Relaxed structures: I4/mcm Mo5Ge3(110) on Fm-3m Au(111)

1 cell of Mo5Ge3(110) on 5 of Au(111), with [001] along [1-21]; the film is strained by +4.5% and +1.7% in the plane and −2.0% along its normal. The learned potential PET-MAD placed the film on the substrate, for up to three pairs of terminations. DFT then relaxed up to 6 Å on each side of the interface, with the rest of the substrate held and the rest of the film rigid, and the same atoms of each slab alone.

The interface (25 Au, 12 Ge and 20 Mo atoms), relaxed in r2SCAN+rVV10:
57
Lattice="0 5.0357 0 -7.2684 -2.5178 0 0 0 38.4" pbc="T T F"
Au -7.267 -0.842 7.21
Au -4.36 -0.842 7.21
Au -5.813 1.676 7.21
Au -2.906 1.676 7.21
Au -1.452 4.194 7.21
Au -5.814 -0.004 9.637
Au -2.907 -0.004 9.637
Au -4.361 2.514 9.637
Au -1.454 2.514 9.637
Au 0 5.032 9.637
Au -5.815 -1.679 12.009
Au -4.361 0.839 12.009
Au -1.454 0.839 12.009
Au -2.907 3.357 12.009
Au 0 3.357 12.009
Au -7.222 -0.831 14.325
Au -1.482 4.226 14.299
Au -4.362 -0.901 14.441
Au -5.744 1.628 14.409
Au -2.928 1.67 14.37
Au -7.249 2.495 16.565
Au -1.478 2.602 16.565
Au -2.996 0.092 16.758
Au -5.722 -0.208 16.895
Au -4.666 2.31 17.64
Ge -1.248 0.977 18.725
Mo -7.254 0.974 18.881
Mo -2.482 3.502 18.95
Mo -6.1 -1.534 19.81
Mo -3.635 0.979 19.871
Ge -6.022 0.979 21.09
Ge -3.733 3.506 21.123
Mo -1.229 -0.282 21.172
Mo -1.233 2.237 21.169
Mo -6.022 -1.541 22.395
Mo -3.72 0.992 22.419
Mo -7.065 0.99 23.47
Ge -1.23 0.972 23.453
Mo -2.644 3.476 23.477
Ge -4.862 -0.281 24.509
Ge -4.866 2.237 24.526
Mo -7.087 -1.541 25.556
Mo -2.638 0.976 25.558
Ge -1.225 3.495 25.622
Mo -6.012 0.97 26.601
Mo -3.711 3.496 26.599
Ge -6.011 -1.542 27.904
Mo -1.228 -0.283 27.922
Ge -3.711 0.977 27.902
Mo -1.229 2.243 27.923
Mo -6.13 0.974 29.215
Mo -3.586 3.495 29.215
Mo -7.085 -1.543 30.191
Mo -2.635 0.976 30.187
Ge -1.223 3.495 30.364
Ge -4.862 -0.28 31.165
Ge -4.858 2.239 31.161

The strained slab of I4/mcm Mo5Ge3(110) alone (12 Ge and 20 Mo atoms), relaxed in r2SCAN+rVV10:
32
Lattice="0 5.0357 0 -7.2684 -2.5178 0 0 0 25.6" pbc="T T F"
Ge -1.218 0.983 6.415
Mo -2.389 3.503 6.812
Mo -0.048 3.5 6.812
Mo -6.108 -1.573 7.816
Mo -3.596 1.022 7.816
Ge -5.985 0.96 8.939
Ge -3.719 3.525 8.94
Mo -1.227 -0.28 9.009
Mo -1.209 2.247 9.009
Mo -6.005 -1.561 10.298
Mo -3.7 1.011 10.3
Mo -7.058 0.994 11.325
Ge -1.218 0.983 11.309
Mo -2.647 3.488 11.327
Ge -4.852 -0.275 12.385
Ge -4.856 2.243 12.402
Mo -7.076 -1.535 13.432
Mo -2.627 0.982 13.434
Ge -1.214 3.502 13.498
Mo -6.001 0.976 14.477
Mo -3.7 3.502 14.475
Ge -6.001 -1.536 15.78
Mo -1.218 -0.277 15.798
Ge -3.701 0.983 15.778
Mo -1.218 2.249 15.799
Mo -6.12 0.98 17.091
Mo -3.575 3.502 17.091
Mo -7.074 -1.537 18.066
Mo -2.624 0.982 18.063
Ge -1.212 3.501 18.24
Ge -4.851 -0.274 19.041
Ge -4.847 2.246 19.037

The interface (25 Au, 12 Ge and 20 Mo atoms), relaxed in r2SCAN+rVV10:
57
Lattice="0 5.0357 0 -7.2684 -2.5178 0 0 0 38.4" pbc="T T F"
Au -7.267 -0.842 7.07
Au -4.36 -0.842 7.07
Au -5.813 1.676 7.07
Au -2.906 1.676 7.07
Au -1.452 4.194 7.07
Au -5.814 -0.004 9.498
Au -2.907 -0.004 9.498
Au -4.361 2.514 9.498
Au -1.454 2.514 9.498
Au 0 5.032 9.498
Au -5.815 -1.679 11.869
Au -4.361 0.839 11.869
Au -1.454 0.839 11.869
Au -2.907 3.357 11.869
Au 0 3.357 11.869
Au -4.384 -0.782 14.223
Au -2.842 1.623 14.234
Au -5.8 1.666 14.209
Au -1.481 4.125 14.184
Au -7.22 -0.837 14.329
Au -4.301 2.557 16.41
Au -0.11 4.833 16.453
Au -3.043 -0.008 16.68
Au -1.392 2.382 16.716
Au -5.789 -0.133 17.868
Ge -5.785 2.378 18.398
Ge -2.139 1.111 18.951
Mo -3.391 3.602 19.129
Mo -0.862 3.672 19.158
Mo -7.049 -1.307 20.184
Mo -4.496 1.031 20.179
Ge -4.594 -1.435 21.419
Mo -2.136 -0.138 21.431
Ge -6.938 1.157 21.433
Mo -2.137 2.374 21.426
Mo -6.91 -1.391 22.75
Mo -4.623 1.115 22.748
Ge -2.135 1.121 23.726
Mo -3.541 3.636 23.79
Mo -0.727 3.635 23.788
Ge -5.77 -0.138 24.819
Ge -5.774 2.38 24.837
Mo -3.546 1.119 25.868
Mo -0.726 1.12 25.866
Ge -2.133 3.639 25.933
Mo -4.607 -1.429 26.907
Mo -6.928 1.145 26.908
Ge -6.906 -1.339 28.198
Mo -2.172 -0.141 28.239
Ge -4.633 1.06 28.202
Mo -2.103 2.385 28.24
Mo -7.008 1.292 29.533
Mo -4.526 3.465 29.534
Mo -3.493 1.103 30.431
Mo -0.756 1.131 30.434
Ge -2.131 3.635 30.693
Ge -5.766 -0.136 31.267

The strained slab of I4/mcm Mo5Ge3(110) alone (12 Ge and 20 Mo atoms), relaxed in r2SCAN+rVV10:
32
Lattice="0 5.0357 0 -7.2684 -2.5178 0 0 0 25.92" pbc="T T F"
Ge -5.764 2.377 6.503
Ge -2.131 1.117 7.047
Mo -3.445 3.596 7.365
Mo -0.812 3.675 7.363
Mo -6.965 -1.292 8.303
Mo -4.564 1.012 8.305
Mo -2.101 -0.128 9.542
Mo -2.159 2.364 9.541
Ge -4.598 -1.415 9.585
Ge -6.931 1.135 9.583
Mo -6.917 -1.394 10.881
Mo -4.611 1.116 10.883
Ge -2.13 1.12 11.857
Mo -3.536 3.635 11.921
Mo -0.722 3.634 11.919
Ge -5.765 -0.139 12.95
Ge -5.769 2.379 12.968
Mo -3.541 1.119 13.999
Mo -0.721 1.12 13.998
Ge -2.128 3.638 14.064
Mo -4.603 -1.43 15.038
Mo -6.923 1.145 15.039
Ge -6.901 -1.34 16.329
Ge -4.628 1.059 16.333
Mo -2.167 -0.141 16.37
Mo -2.098 2.385 16.371
Mo -7.003 1.291 17.664
Mo -4.521 3.464 17.665
Mo -3.488 1.102 18.562
Mo -0.751 1.13 18.566
Ge -2.126 3.634 18.824
Ge -5.761 -0.137 19.398

The interface (25 Au, 12 Ge and 20 Mo atoms), relaxed in r2SCAN+rVV10:
57
Lattice="0 5.0357 0 -7.2684 -2.5178 0 0 0 38.4" pbc="T T F"
Au -7.267 -0.842 7.149
Au -4.36 -0.842 7.149
Au -5.813 1.676 7.149
Au -2.906 1.676 7.149
Au -1.452 4.194 7.149
Au -5.814 -0.004 9.577
Au -2.907 -0.004 9.577
Au -4.361 2.514 9.577
Au -1.454 2.514 9.577
Au 0 5.032 9.577
Au -5.815 -1.679 11.948
Au -4.361 0.839 11.948
Au -1.454 0.839 11.948
Au -2.907 3.357 11.948
Au 0 3.357 11.948
Au -5.768 1.704 14.241
Au -0.02 1.698 14.243
Au -1.514 4.142 14.315
Au -4.31 -0.863 14.36
Au -2.901 1.614 14.427
Au -5.765 0.034 16.52
Au -0.111 0.011 16.465
Au -1.523 2.528 16.808
Au -4.385 2.553 16.815
Au -2.974 0.086 17.233
Ge -6.885 0.016 18.749
Ge -6.746 2.534 18.85
Ge -3.175 3.753 19.444
Mo -4.501 1.244 19.557
Mo -1.832 1.29 19.595
Mo -5.53 -1.187 20.711
Mo -0.812 3.777 20.724
Mo -3.167 0.017 21.893
Ge -5.612 1.303 21.931
Ge -0.724 1.277 21.943
Mo -3.177 2.539 21.909
Mo -5.669 -1.212 23.282
Mo -0.675 3.802 23.282
Ge -3.176 3.815 24.23
Mo -4.582 1.295 24.295
Mo -1.768 1.293 24.293
Ge -6.815 0.038 25.341
Ge -6.811 2.556 25.324
Mo -4.58 -1.22 26.392
Ge -3.175 1.302 26.406
Mo -1.774 3.816 26.39
Mo -5.617 1.298 27.412
Mo -0.734 1.289 27.413
Mo -3.179 0.044 28.718
Mo -3.177 2.559 28.717
Ge -5.713 -1.22 28.756
Ge -0.641 3.809 28.753
Mo -5.49 1.298 29.946
Mo -0.859 1.29 29.947
Mo -4.348 -1.221 30.873
Mo -1.997 3.815 30.871
Ge -3.172 1.296 31.167

The strained slab of I4/mcm Mo5Ge3(110) alone (12 Ge and 20 Mo atoms), relaxed in r2SCAN+rVV10:
32
Lattice="0 5.0357 0 -7.2684 -2.5178 0 0 0 25.6" pbc="T T F"
Ge -6.811 0.041 6.515
Ge -6.811 2.56 6.572
Ge -3.176 3.818 7.32
Mo -4.498 1.284 7.536
Mo -1.856 1.315 7.535
Mo -5.578 -1.182 8.542
Mo -0.775 3.782 8.541
Mo -3.161 0.032 9.795
Ge -5.629 1.313 9.813
Ge -0.723 1.288 9.811
Mo -3.191 2.568 9.796
Mo -5.678 -1.195 11.129
Mo -0.676 3.797 11.127
Ge -3.177 3.819 12.104
Mo -4.583 1.299 12.168
Mo -1.768 1.298 12.166
Ge -6.816 0.043 13.215
Ge -6.812 2.561 13.198
Mo -4.58 -1.216 14.265
Ge -3.176 1.306 14.279
Mo -1.774 3.82 14.263
Mo -5.618 1.303 15.285
Mo -0.735 1.294 15.286
Ge -5.713 -1.215 16.63
Mo -3.18 0.048 16.591
Mo -3.178 2.564 16.591
Ge -0.642 3.814 16.626
Mo -5.491 1.302 17.819
Mo -0.86 1.294 17.82
Mo -4.349 -1.216 18.746
Mo -1.998 3.819 18.745
Ge -3.173 1.3 19.04
